Relaxed crystal structures

Ag3BiI6 (C2), relaxed in r2SCAN+rVV10:
{"group": "C2", "cell": {"a": 7.723, "b": 13.359, "c": 7.394, "beta": 110.93}, "sites": [["Bi", "2a", 0, 0.1667, 0], ["Ag", "2a", 0, 0.8336, 0], ["Ag", "4c", 0.0684, 0.5005, 0.2161], ["I", "4c", 0.2308, -0.0036, 0.2667], ["I", "4c", 0.2656, 0.3242, 0.2547], ["I", "4c", 0.2584, 0.6786, 0.2537]]}

Li2AgBiI6 (C2), relaxed in r2SCAN+rVV10:
{"group": "C2", "cell": {"a": 7.692, "b": 13.272, "c": 7.49, "beta": 111.44}, "sites": [["Bi", "2a", 0, 0.1667, 0], ["Ag", "2a", 0, 0.8221, 0], ["Li", "4c", 0.1255, 0.4959, 0.3339], ["I", "4c", 0.2451, -0.01, 0.2566], ["I", "4c", 0.2689, 0.3202, 0.2531], ["I", "4c", 0.2636, 0.6713, 0.2541]]}

AgBiCu2I6 (C2), relaxed in r2SCAN+rVV10:
{"group": "C2", "cell": {"a": 7.51, "b": 12.922, "c": 7.338, "beta": 110.46}, "sites": [["Bi", "2a", 0, 0.1667, 0], ["Ag", "2a", 0, 0.828, 0], ["Cu", "4c", 0.119, 0.4973, 0.3282], ["I", "4c", 0.2593, -0.0073, 0.2697], ["I", "4c", 0.2639, 0.3309, 0.2554], ["I", "4c", 0.2538, 0.6678, 0.26]]}

La3BiS6 (Pmn21), relaxed in r2SCAN+rVV10:
{"group": "Pmn2_1", "cell": {"a": 4.098, "b": 7.646, "c": 15.718}, "sites": [["Bi", "2a", 0, 0.5245, 0.543], ["La", "2a", 0, 0.0192, 0.949], ["La", "2a", 0, 0.8901, 0.1972], ["La", "2a", 0, 0.3939, 0.2961], ["S", "2a", 0, 0.7537, 0.3835], ["S", "2a", 0, 0.2669, 0.1023], ["S", "2a", 0, 0.1095, 0.5617], ["S", "2a", 0, 0.6295, 0.9304], ["S", "2a", 0, 0.4, 0.7112], ["S", "2a", 0, 0.8959, 0.7731]]}

La3BiS6 (P21/m), relaxed in r2SCAN+rVV10:
{"group": "P2_1/m", "cell": {"a": 7.619, "b": 4.101, "c": 15.726, "beta": 89.59}, "sites": [["Bi", "2e", 0.7755, 0.25, 0.5444], ["La", "2e", 0.2658, 0.25, 0.9541], ["La", "2e", 0.1424, 0.25, 0.2047], ["La", "2e", 0.6395, 0.25, 0.3018], ["S", "2e", 0.0109, 0.25, 0.3948], ["S", "2e", 0.5065, 0.25, 0.1113], ["S", "2e", 0.1475, 0.25, 0.7776], ["S", "2e", 0.651, 0.25, 0.7158], ["S", "2e", 0.371, 0.25, 0.5644], ["S", "2e", 0.8727, 0.25, 0.933]]}
